Relaxed structures: Pnma BaCu2S2(001) on Pnma LaScO3(111)

2 cells of BaCu2S2(001) on 1 of LaScO3(111), with [010] along [10-1]; the film is strained by +1.3% and −1.7% in the plane and +0.6% along its normal. The learned potential PET-MAD placed the film on the substrate, for up to three pairs of terminations. DFT then relaxed up to 6 Å on each side of the interface, with the rest of the substrate held and the rest of the film rigid, and the same atoms of each slab alone.

The interface (20 Ba, 40 Cu, 20 La, 60 O, 40 S and 20 Sc atoms), relaxed in r2SCAN+rVV10:
200
Lattice="8.1028 0 0 3.971 9.041 0 0 0 57.6" pbc="T T F"
La 10.131 6.595 6.961
O 9.725 4.207 7.184
O 3.479 1.61 7.288
O 8.352 7.85 7.44
Sc 3.683 3.563 7.607
O 5.817 3.214 7.674
O 11.465 8.451 7.672
Sc 7.79 3.704 7.774
O 3.959 5.556 8.163
La 5.648 0.859 8.306
La 1.924 0.751 8.601
O 7.576 5.155 9.04
O 8.274 2.324 9.067
O 9.843 6.764 9.264
Sc 7.846 7.221 9.347
Sc 3.752 7.309 9.394
O 3.438 3.139 9.564
O 5.787 7.516 9.726
O 4.022 0.233 9.847
La 5.507 4.634 10.133
La 9.816 4.629 10.236
O 11.327 8.936 10.549
O 5.825 2.41 11.032
O 3.555 5.952 11.015
Sc 7.827 1.8 11.129
Sc 3.818 1.805 11.185
O 1.785 1.29 11.277
O 8.105 6.78 11.416
O 8.394 3.731 11.868
La 6.021 8.099 12.184
La 9.985 8.059 12.264
O 5.829 5.229 12.445
O 3.549 3.398 12.543
O 4.223 0.542 12.778
Sc 3.81 5.444 12.97
Sc 7.862 5.444 12.97
O 7.529 1.306 13.162
O 4.071 7.49 13.398
O 9.894 5.659 13.495
La 5.739 2.83 13.677
La 1.6 2.79 13.757
O 7.333 7.129 14.118
O 1.858 0.566 14.639
O 7.529 4.155 14.59
Sc 3.891 0.016 14.781
Sc 7.942 0.016 14.781
O 9.894 8.508 14.923
O 4.223 4.919 14.972
O 4.42 1.945 15.444
La 10.152 6.284 15.805
La 6.014 6.244 15.885
O 1.858 3.415 16.067
O 7.681 1.584 16.164
O 4.223 7.768 16.4
Sc 3.891 3.63 16.592
Sc 7.942 3.63 16.592
O 7.529 8.532 16.783
O 8.203 5.676 17.019
O 5.923 3.845 17.117
La 1.768 1.015 17.298
La 5.732 0.975 17.378
O 3.362 5.315 17.74
O 3.558 2.34 18.211
O 9.961 7.792 18.26
Sc 3.891 7.243 18.402
Sc 7.942 7.243 18.402
O 5.923 6.693 18.544
O 8.355 3.104 18.593
O 0.461 0.115 19.068
La 2.034 4.434 19.502
La 6.178 4.464 19.463
O 5.97 1.542 19.776
O 7.666 8.825 19.786
O 8.425 6.024 19.996
Sc 3.935 1.818 20.235
Sc 8.043 1.799 20.223
O 3.551 6.731 20.368
O 4.213 3.824 20.686
O 1.943 2.007 20.767
La 9.855 8.202 20.843
La 5.721 8.102 20.981
O 7.585 3.518 21.291
O 6.017 5.858 21.567
O 7.719 0.416 21.801
O 10.072 4.959 22.021
Sc 3.985 5.494 22.019
Sc 8.06 5.485 22.014
O 4.198 1.37 22.426
O 8.179 7.507 22.553
La 2.187 2.856 23.026
La 6.251 2.762 23.111
O 4.274 7.192 23.192
O 4.434 4.321 23.642
Sc 8.054 0.061 23.79
O 7.461 4.803 23.816
Sc 8.147 8.986 23.796
O 8.366 2.015 23.882
O 6.088 0.374 24.372
O 6.155 8.912 24.359
La 5.888 6.258 24.599
Cu 8.294 3.926 25.381
Cu 4.089 3.734 25.475
Cu 2.112 0.603 26.143
S 2.109 3.058 26.148
Cu 6.122 0.778 26.233
S 6.153 3.251 26.297
Cu 10.075 5.352 26.665
S 4.055 6.236 26.927
S 8.04 6.312 26.863
Cu 4.022 8.468 27.278
Cu 8.108 8.514 27.283
Cu 6.096 5.273 27.69
S 2.082 0.082 28.347
S 6.155 0.103 28.347
Ba 4.074 2.663 28.492
Ba 8.208 2.667 28.46
Ba 4.043 7.004 30.01
Ba 8.14 7.004 29.987
S 6.117 4.575 30.059
S 2.063 4.538 30.174
Cu 2.09 0.73 30.619
Cu 6.144 0.786 30.59
S 4.115 1.588 31.383
S 8.167 1.588 31.383
Cu 4.093 3.93 31.381
Cu 8.144 3.93 31.381
Cu 6.103 5.452 32.271
Cu 10.154 5.452 32.271
S 6.081 7.798 32.267
S 10.133 7.798 32.267
Cu 4.053 8.619 33.028
Cu 8.104 8.619 33.028
Ba 2.083 2.274 33.649
Ba 6.134 2.274 33.649
S 4.08 4.827 33.559
S 8.132 4.827 33.559
Ba 6.095 6.8 35.194
Ba 10.147 6.8 35.194
S 4.123 0.303 35.282
S 8.174 0.303 35.282
Cu 4.094 4.104 35.814
Cu 8.146 4.104 35.814
Cu 2.093 0.932 36.573
Cu 6.145 0.932 36.573
S 2.07 3.275 36.576
S 6.121 3.275 36.576
S 4.075 6.107 37.458
S 8.126 6.107 37.458
Cu 4.054 8.452 37.466
Cu 8.106 8.452 37.466
Cu 6.103 5.282 38.217
Cu 10.155 5.282 38.217
S 2.105 0.037 38.752
S 6.156 0.037 38.752
Ba 4.103 2.589 38.844
Ba 8.154 2.589 38.844
Ba 4.061 7.103 40.386
Ba 8.112 7.103 40.386
S 2.063 4.561 40.479
S 6.114 4.561 40.479
Cu 2.091 0.756 41.012
Cu 6.142 0.756 41.012
S 4.115 1.588 41.769
S 8.167 1.588 41.769
Cu 4.093 3.93 41.767
Cu 8.144 3.93 41.767
Cu 6.103 5.452 42.657
Cu 10.154 5.452 42.657
S 6.081 7.798 42.653
S 10.133 7.798 42.653
Cu 4.053 8.619 43.414
Cu 8.104 8.619 43.414
S 4.08 4.827 43.946
S 8.132 4.827 43.946
Ba 2.083 2.274 44.035
Ba 6.134 2.274 44.035
Ba 6.093 6.831 45.548
Ba 10.145 6.831 45.548
S 4.122 0.333 45.65
S 8.173 0.333 45.65
Cu 4.093 4.074 46.166
Cu 8.144 4.074 46.166
Cu 2.091 0.883 46.975
Cu 6.142 0.883 46.975
S 2.067 3.25 46.969
S 6.118 3.25 46.969
S 4.07 6.137 47.738
S 8.122 6.137 47.738
Cu 4.052 8.491 47.841
Cu 8.104 8.491 47.841
Cu 6.102 5.177 48.484
Cu 10.154 5.177 48.484
S 2.103 0.046 49.178
S 6.154 0.046 49.178
Ba 4.097 2.625 49.307
Ba 8.148 2.625 49.307
Ba 4.073 6.86 50.572
Ba 8.124 6.86 50.572
S 2.056 4.602 50.7
S 6.108 4.602 50.7

The strained slab of Pnma BaCu2S2(001) alone (20 Ba, 40 Cu and 40 S atoms), relaxed in r2SCAN+rVV10:
100
Lattice="8.1028 0 0 3.971 9.041 0 0 0 38.4" pbc="T T F"
S 2.036 3.146 6.725
S 6.086 3.144 6.726
Cu 4.064 4.197 6.723
Cu 8.109 4.195 6.723
Cu 2.054 1.174 7.579
Cu 6.1 1.171 7.577
Cu 6.085 5.438 7.691
Cu 10.136 5.421 7.69
S 4.056 6.287 7.898
S 8.112 6.287 7.897
Cu 4.038 8.537 8.331
Cu 8.089 8.537 8.328
S 2.1 0.028 9.411
S 6.152 0.029 9.411
Ba 4.083 2.819 9.495
Ba 8.134 2.817 9.495
Ba 4.058 6.964 11.03
Ba 8.109 6.964 11.029
S 2.055 4.51 11.226
S 6.107 4.51 11.226
Cu 2.081 0.777 11.618
Cu 6.132 0.78 11.617
S 4.106 1.553 12.434
S 8.158 1.553 12.434
Cu 4.084 3.895 12.432
Cu 8.135 3.895 12.432
Cu 6.093 5.418 13.322
Cu 10.145 5.418 13.322
S 6.072 7.763 13.317
S 10.124 7.763 13.317
Cu 4.044 8.584 14.078
Cu 8.095 8.584 14.078
S 4.071 4.792 14.61
S 8.123 4.792 14.61
Ba 2.074 2.239 14.7
Ba 6.125 2.239 14.7
Ba 6.086 6.765 16.245
Ba 10.138 6.765 16.245
S 4.114 0.268 16.332
S 8.165 0.268 16.332
Cu 4.085 4.069 16.865
Cu 8.137 4.069 16.865
Cu 2.084 0.897 17.624
Cu 6.136 0.897 17.624
S 2.061 3.24 17.627
S 6.112 3.24 17.627
S 4.066 6.072 18.509
S 8.117 6.072 18.509
Cu 4.045 8.418 18.517
Cu 8.097 8.418 18.517
Cu 6.094 5.247 19.268
Cu 10.146 5.247 19.268
S 2.096 0.003 19.803
S 6.147 0.003 19.803
Ba 4.094 2.554 19.895
Ba 8.145 2.554 19.895
Ba 4.052 7.068 21.437
Ba 8.103 7.068 21.437
S 2.054 4.526 21.53
S 6.105 4.526 21.53
Cu 2.082 0.721 22.063
Cu 6.133 0.721 22.063
S 4.106 1.553 22.82
S 8.158 1.553 22.82
Cu 4.084 3.895 22.818
Cu 8.135 3.895 22.818
Cu 6.093 5.418 23.708
Cu 10.145 5.418 23.708
S 6.072 7.763 23.703
S 10.124 7.763 23.703
Cu 4.044 8.584 24.464
Cu 8.095 8.584 24.464
S 4.071 4.792 24.996
S 8.123 4.792 24.996
Ba 2.074 2.239 25.086
Ba 6.125 2.239 25.086
Ba 6.084 6.796 26.599
Ba 10.136 6.796 26.599
S 4.113 0.299 26.701
S 8.164 0.299 26.701
Cu 4.084 4.039 27.216
Cu 8.135 4.039 27.216
Cu 2.082 0.848 28.026
Cu 6.133 0.848 28.026
S 2.058 3.215 28.02
S 6.109 3.215 28.02
S 4.061 6.103 28.789
S 8.113 6.103 28.789
Cu 4.043 8.456 28.891
Cu 8.095 8.456 28.891
Cu 6.093 5.142 29.535
Cu 10.145 5.142 29.535
S 2.094 0.012 30.228
S 6.145 0.012 30.228
Ba 4.088 2.59 30.357
Ba 8.139 2.59 30.357
Ba 4.064 6.825 31.623
Ba 8.115 6.825 31.623
S 2.047 4.567 31.751
S 6.099 4.567 31.751

The interface (20 Ba, 40 Cu, 20 La, 60 O, 40 S and 20 Sc atoms), relaxed in r2SCAN+rVV10:
200
Lattice="8.1028 0 0 3.971 9.041 0 0 0 57.6" pbc="T T F"
La 6.015 2.847 7.032
O 5.693 8.608 7.174
O 5.615 0.423 7.394
O 3.308 7.054 7.356
O 4.351 4.226 7.469
Sc 11.842 9.008 7.62
Sc 3.575 0.117 7.723
O 7.335 4.806 7.671
O 7.893 1.996 8.013
La 5.473 6.299 8.126
La 9.574 6.283 8.322
O 3.363 1.611 8.915
O 7.588 7.659 9.003
Sc 3.696 3.618 9.304
Sc 7.873 3.615 9.33
O 9.835 4.222 9.368
O 5.794 3.089 9.537
O 3.891 8.666 9.59
O 4.274 5.564 10.032
La 5.989 0.916 10.367
La 1.823 0.837 10.527
O 9.813 6.988 10.606
O 7.541 5.201 10.723
O 8.19 2.352 10.978
Sc 3.714 7.244 11.136
Sc 7.802 7.232 11.123
O 3.428 3.12 11.367
O 4.079 0.238 11.579
O 5.771 7.535 11.604
La 5.578 4.583 11.896
La 9.736 4.64 11.87
O 11.304 8.944 12.285
O 5.829 2.38 12.805
O 3.397 5.969 12.756
Sc 3.81 1.831 12.947
Sc 7.862 1.831 12.947
O 1.792 1.282 13.089
O 8.194 6.734 13.139
O 8.391 3.759 13.61
La 6.021 8.099 13.972
La 9.985 8.059 14.051
O 5.829 5.229 14.233
O 3.549 3.398 14.33
O 4.223 0.542 14.566
Sc 3.81 5.444 14.758
Sc 7.862 5.444 14.758
O 7.529 1.306 14.95
O 4.071 7.49 15.186
O 9.894 5.659 15.283
La 1.6 2.79 15.544
La 5.739 2.83 15.465
O 7.333 7.129 15.906
O 1.858 0.566 16.427
O 7.529 4.155 16.378
Sc 3.891 0.016 16.569
Sc 7.942 0.016 16.569
O 9.894 8.508 16.711
O 4.223 4.919 16.76
O 4.42 1.945 17.231
La 10.152 6.284 17.593
La 6.014 6.244 17.673
O 1.858 3.415 17.854
O 7.681 1.584 17.952
O 4.223 7.768 18.188
Sc 3.891 3.63 18.379
Sc 7.942 3.63 18.379
O 7.529 8.532 18.571
O 8.203 5.676 18.807
O 5.923 3.845 18.904
La 1.784 1.011 19.117
La 5.724 0.975 19.199
O 3.384 5.335 19.521
O 3.642 2.353 19.957
O 9.963 7.751 20.131
Sc 3.915 7.271 20.232
Sc 7.926 7.253 20.189
O 8.208 3.126 20.33
O 5.909 6.681 20.389
O 0.406 0.142 20.814
La 6.192 4.407 21.192
La 10.021 4.459 21.153
O 7.698 8.894 21.408
O 5.962 1.62 21.613
O 8.21 5.875 21.783
Sc 8.015 1.828 21.973
Sc 3.896 1.882 22.01
O 1.907 2.315 22.139
O 3.544 6.757 22.367
O 4.138 3.958 22.459
La 9.856 8.362 22.757
La 6.013 8.201 22.92
O 7.799 3.563 23.145
O 8.273 0.61 23.597
O 3.459 1.138 23.829
Sc 3.92 5.396 23.752
Sc 7.981 5.461 23.812
O 8.117 7.45 23.866
O 5.871 5.863 24.09
O 10.039 5.018 24.349
La 1.68 2.47 24.579
Cu 4.098 0.016 25.323
Cu 11.966 8.843 25.333
Cu 5.883 6.172 26.032
Cu 10.006 5.853 26.126
S 10.012 8.264 26.075
S 5.922 8.599 26.224
Cu 5.836 1.533 26.593
S 3.826 2.549 26.839
S 7.909 2.465 26.901
Cu 7.888 4.704 27.196
Cu 3.979 4.75 27.185
Cu 1.867 1.545 27.67
S 5.93 5.465 28.19
S 9.953 5.333 28.312
Ba 3.844 7.967 28.423
Ba 7.988 7.967 28.39
Ba 3.932 3.262 29.924
S 1.913 0.821 30.006
Ba 7.938 3.259 29.951
S 5.96 0.785 30.114
Cu 5.91 6.098 30.501
Cu 9.959 6.022 30.553
Cu 3.938 0.176 31.316
Cu 7.99 0.176 31.316
S 3.88 6.875 31.318
S 7.932 6.875 31.318
Cu 1.897 1.698 32.206
Cu 5.948 1.698 32.206
S 1.875 4.044 32.202
S 5.927 4.044 32.202
Cu 3.898 4.865 32.962
Cu 7.95 4.865 32.962
S 3.926 1.073 33.494
S 7.977 1.073 33.494
Ba 5.899 7.561 33.584
Ba 9.951 7.561 33.584
Ba 1.889 3.046 35.129
Ba 5.941 3.046 35.129
S 3.888 5.59 35.217
S 7.939 5.59 35.217
Cu 3.94 0.35 35.749
Cu 7.991 0.35 35.749
Cu 5.91 6.219 36.508
Cu 9.961 6.219 36.508
S 5.886 8.562 36.511
S 9.938 8.562 36.511
S 3.921 2.353 37.393
S 7.972 2.353 37.393
Cu 3.9 4.698 37.401
Cu 7.951 4.698 37.401
Cu 1.898 1.528 38.152
Cu 5.949 1.528 38.152
S 5.922 5.324 38.687
S 9.973 5.324 38.687
Ba 3.868 7.876 38.779
Ba 7.92 7.876 38.779
Ba 3.907 3.349 40.321
Ba 7.958 3.349 40.321
S 1.908 0.807 40.414
S 5.96 0.807 40.414
Cu 5.907 6.043 40.947
Cu 9.959 6.043 40.947
Cu 3.938 0.176 41.702
Cu 7.99 0.176 41.702
S 3.88 6.875 41.704
S 7.932 6.875 41.704
Cu 1.897 1.698 42.592
Cu 5.948 1.698 42.592
S 1.875 4.044 42.588
S 5.927 4.044 42.588
Cu 3.898 4.865 43.349
Cu 7.95 4.865 43.349
S 3.926 1.073 43.88
S 7.977 1.073 43.88
Ba 5.899 7.561 43.97
Ba 9.951 7.561 43.97
Ba 1.888 3.077 45.483
Ba 5.939 3.077 45.483
S 3.887 5.62 45.585
S 7.938 5.62 45.585
Cu 3.938 0.32 46.101
Cu 7.99 0.32 46.101
Cu 5.907 6.17 46.91
Cu 9.959 6.17 46.91
S 5.883 8.537 46.904
S 9.935 8.537 46.904
S 3.916 2.384 47.673
S 7.967 2.384 47.673
Cu 3.898 4.737 47.776
Cu 7.949 4.737 47.776
Cu 1.897 1.423 48.419
Cu 5.948 1.423 48.419
S 5.92 5.334 49.113
S 9.971 5.334 49.113
Ba 3.862 7.912 49.242
Ba 7.913 7.912 49.242
Ba 3.918 3.106 50.507
Ba 7.97 3.106 50.507
S 1.902 0.848 50.635
S 5.953 0.848 50.635

The interface (20 Ba, 40 Cu, 20 La, 60 O, 40 S and 20 Sc atoms), relaxed in r2SCAN+rVV10:
200
Lattice="8.1028 0 0 3.971 9.041 0 0 0 57.6" pbc="T T F"
La 6.015 2.847 7.141
O 5.693 8.608 7.282
O 5.615 0.423 7.503
O 3.308 7.054 7.465
O 4.351 4.226 7.577
Sc 11.842 9.008 7.729
Sc 3.575 0.117 7.831
O 7.335 4.806 7.779
O 7.893 1.996 8.121
La 5.473 6.299 8.234
La 9.574 6.283 8.43
O 3.363 1.611 9.024
O 7.588 7.659 9.112
Sc 3.696 3.618 9.413
Sc 7.873 3.615 9.438
O 9.835 4.222 9.476
O 5.794 3.089 9.646
O 3.891 8.666 9.698
O 4.274 5.564 10.14
La 5.989 0.916 10.475
La 1.823 0.837 10.635
O 9.813 6.988 10.714
O 7.541 5.201 10.832
O 8.19 2.352 11.086
Sc 3.714 7.244 11.245
Sc 7.802 7.232 11.231
O 3.428 3.12 11.475
O 4.079 0.238 11.687
O 5.771 7.535 11.712
La 5.578 4.583 12.004
La 9.736 4.64 11.978
O 11.304 8.944 12.393
O 5.829 2.38 12.914
O 3.397 5.969 12.864
Sc 3.81 1.831 13.056
Sc 7.862 1.831 13.056
O 1.792 1.282 13.198
O 8.194 6.734 13.247
O 8.391 3.759 13.718
La 6.021 8.099 14.08
La 9.985 8.059 14.16
O 5.829 5.229 14.341
O 3.549 3.398 14.439
O 4.223 0.542 14.675
Sc 3.81 5.444 14.866
Sc 7.862 5.444 14.866
O 7.529 1.306 15.058
O 4.071 7.49 15.294
O 9.894 5.659 15.391
La 5.739 2.83 15.573
La 1.6 2.79 15.652
O 7.333 7.129 16.014
O 1.858 0.566 16.535
O 7.529 4.155 16.486
Sc 3.891 0.016 16.677
Sc 7.942 0.016 16.677
O 9.894 8.508 16.819
O 4.223 4.919 16.868
O 4.42 1.945 17.34
La 10.152 6.284 17.701
La 6.014 6.244 17.781
O 1.858 3.415 17.963
O 7.681 1.584 18.06
O 4.223 7.768 18.296
Sc 3.891 3.63 18.488
Sc 7.942 3.63 18.488
O 7.529 8.532 18.679
O 8.203 5.676 18.915
O 5.923 3.845 19.013
La 1.78 1.038 19.217
La 5.721 1.003 19.3
O 3.373 5.33 19.625
O 3.645 2.321 20.074
O 9.977 7.78 20.181
Sc 3.895 7.232 20.298
Sc 7.956 7.264 20.265
O 8.247 3.085 20.44
O 5.933 6.725 20.486
O 0.434 0.109 20.942
La 6.28 4.457 21.309
La 1.968 4.412 21.363
O 7.738 8.864 21.597
O 5.98 1.526 21.724
O 8.345 6.036 21.923
Sc 7.991 1.792 22.112
Sc 3.943 1.858 22.175
O 1.936 2.18 22.29
O 4.288 3.897 22.436
O 3.594 6.777 22.425
La 5.82 8.227 22.786
La 9.838 8.262 22.785
O 7.763 3.551 23.175
O 8.31 0.552 23.783
Sc 4.046 5.283 23.779
O 5.984 6.037 23.829
O 10.133 4.855 23.886
Sc 8.086 5.462 23.889
O 3.56 1.264 24.138
O 8.534 7.38 24.478
La 1.567 2.52 24.687
Cu 4.742 1.338 25.544
Ba 6.331 7.196 26.341
S 4.093 4.69 26.364
Ba 10.132 7.101 26.444
S 8.139 4.581 26.479
Cu 6.061 3.624 26.649
Cu 8.203 0.727 27.217
S 6.129 1.423 27.173
S 2.136 1.541 27.482
Cu 2.157 3.89 27.583
Cu 4.291 5.348 28.57
Cu 8.171 5.396 28.634
S 4.175 7.786 28.56
S 8.204 7.777 28.649
Cu 6.178 8.618 29.347
Cu 10.249 8.482 29.401
Ba 4.231 2.191 29.753
S 2.167 4.769 29.806
S 6.189 4.766 29.844
Ba 8.211 2.325 29.89
S 2.19 0.275 31.55
S 6.242 0.275 31.55
Ba 4.163 6.772 31.462
Ba 8.214 6.772 31.462
Cu 2.162 4.076 32.082
Cu 6.213 4.076 32.082
Cu 4.212 0.904 32.841
Cu 8.264 0.904 32.841
S 4.189 3.247 32.844
S 8.24 3.247 32.844
S 6.194 6.079 33.726
S 10.245 6.079 33.726
Cu 6.173 8.424 33.734
Cu 10.225 8.424 33.734
Cu 4.171 5.254 34.485
Cu 8.222 5.254 34.485
S 0.172 0.009 35.02
S 4.224 0.009 35.02
Ba 2.17 2.561 35.112
Ba 6.222 2.561 35.112
S 4.181 4.533 36.747
S 8.233 4.533 36.747
Ba 6.18 7.075 36.654
Ba 10.231 7.075 36.654
Cu 4.209 0.728 37.28
Cu 8.261 0.728 37.28
S 2.183 1.56 38.037
S 6.234 1.56 38.037
Cu 2.16 3.902 38.035
Cu 6.212 3.902 38.035
Cu 4.17 5.425 38.925
Cu 8.221 5.425 38.925
S 4.149 7.77 38.92
S 8.2 7.77 38.92
Cu 6.172 8.591 39.682
Cu 10.223 8.591 39.682
S 2.148 4.799 40.213
S 6.199 4.799 40.213
Ba 4.202 2.246 40.303
Ba 8.253 2.246 40.303
Ba 4.163 6.772 41.848
Ba 8.214 6.772 41.848
S 2.19 0.275 41.936
S 6.242 0.275 41.936
Cu 2.162 4.076 42.468
Cu 6.213 4.076 42.468
Cu 4.212 0.904 43.227
Cu 8.264 0.904 43.227
S 4.189 3.247 43.23
S 8.24 3.247 43.23
S 6.194 6.079 44.112
S 10.245 6.079 44.112
Cu 6.173 8.424 44.12
Cu 10.225 8.424 44.12
Cu 4.171 5.254 44.871
Cu 8.222 5.254 44.871
S 0.172 0.009 45.406
S 4.224 0.009 45.406
Ba 2.17 2.561 45.498
Ba 6.222 2.561 45.498
S 4.184 4.556 47.086
S 8.236 4.556 47.086
Ba 6.189 7.008 47.094
Ba 10.24 7.008 47.094
Cu 4.203 0.741 47.604
Cu 8.254 0.741 47.604
S 2.176 1.649 48.349
S 6.228 1.649 48.349
Cu 2.17 4.069 48.305
Cu 6.221 4.069 48.305
S 4.168 7.934 49.628
S 8.219 7.934 49.628
Cu 6.196 8.81 49.698
Cu 10.247 8.81 49.698
Cu 4.184 5.774 50.178
Cu 8.236 5.774 50.178
Ba 4.198 2.52 50.467
Ba 8.249 2.52 50.467
S 2.159 4.768 50.502
S 6.211 4.768 50.502

The strained slab of Pnma BaCu2S2(001) alone (20 Ba, 40 Cu and 40 S atoms), relaxed in r2SCAN+rVV10:
100
Lattice="8.1028 0 0 3.971 9.041 0 0 0 38.4" pbc="T T F"
S 4.283 5.328 6.995
S 8.266 5.2 7.095
Ba 6.191 7.717 7.244
Ba 10.237 7.571 7.301
Cu 8.161 2.6 7.558
Cu 3.975 3.153 7.557
Cu 6.236 4.223 7.581
S 2.137 1.939 8.023
S 6.082 1.909 7.957
Cu 9.915 4.276 8.501
Cu 4.158 5.423 9.301
Cu 7.761 5.567 9.28
S 4.146 8.034 9.48
S 8.183 8.016 9.491
Cu 6.159 8.534 10.331
Cu 10.22 8.514 10.333
Ba 4.193 2.261 10.629
Ba 8.212 2.284 10.68
S 2.236 4.849 10.701
S 6.156 4.846 10.72
Ba 4.175 6.792 12.341
Ba 8.226 6.792 12.341
S 2.202 0.294 12.429
S 6.254 0.294 12.429
Cu 2.173 4.095 12.961
Cu 6.225 4.095 12.961
Cu 4.224 0.923 13.72
Cu 8.275 0.923 13.72
S 4.2 3.267 13.723
S 8.252 3.267 13.723
S 6.205 6.098 14.605
S 10.257 6.098 14.605
Cu 6.185 8.444 14.613
Cu 10.237 8.444 14.613
Cu 4.183 5.274 15.364
Cu 8.234 5.274 15.364
S 0.184 0.029 15.899
S 4.236 0.029 15.899
Ba 2.182 2.58 15.991
Ba 6.234 2.58 15.991
Ba 6.192 7.095 17.533
Ba 10.243 7.095 17.533
S 4.193 4.552 17.626
S 8.245 4.552 17.626
Cu 4.221 0.747 18.159
Cu 8.273 0.747 18.159
S 2.194 1.579 18.916
S 6.246 1.579 18.916
Cu 2.172 3.922 18.914
Cu 6.223 3.922 18.914
Cu 4.182 5.444 19.804
Cu 8.233 5.444 19.804
S 4.16 7.789 19.799
S 8.212 7.789 19.799
Cu 6.183 8.61 20.56
Cu 10.235 8.61 20.56
S 2.159 4.818 21.092
S 6.211 4.818 21.092
Ba 4.213 2.265 21.182
Ba 8.265 2.265 21.182
Ba 4.175 6.792 22.727
Ba 8.226 6.792 22.727
S 2.202 0.294 22.815
S 6.254 0.294 22.815
Cu 2.173 4.095 23.347
Cu 6.225 4.095 23.347
Cu 4.224 0.923 24.106
Cu 8.275 0.923 24.106
S 4.2 3.267 24.109
S 8.252 3.267 24.109
S 6.205 6.098 24.991
S 10.257 6.098 24.991
Cu 6.185 8.444 24.999
Cu 10.237 8.444 24.999
Cu 4.183 5.274 25.75
Cu 8.234 5.274 25.75
S 0.184 0.029 26.285
S 4.236 0.029 26.285
Ba 2.182 2.58 26.377
Ba 6.234 2.58 26.377
S 4.196 4.575 27.965
S 8.248 4.575 27.965
Ba 6.2 7.027 27.973
Ba 10.252 7.027 27.973
Cu 4.214 0.76 28.483
Cu 8.266 0.76 28.483
S 2.188 1.668 29.227
S 6.24 1.668 29.227
Cu 2.182 4.089 29.183
Cu 6.233 4.089 29.183
S 4.18 7.953 30.507
S 8.231 7.953 30.507
Cu 6.208 8.829 30.576
Cu 10.259 8.829 30.576
Cu 4.196 5.794 31.056
Cu 8.248 5.794 31.056
Ba 4.21 2.539 31.346
Ba 8.261 2.539 31.346
S 2.171 4.788 31.381
S 6.222 4.788 31.381
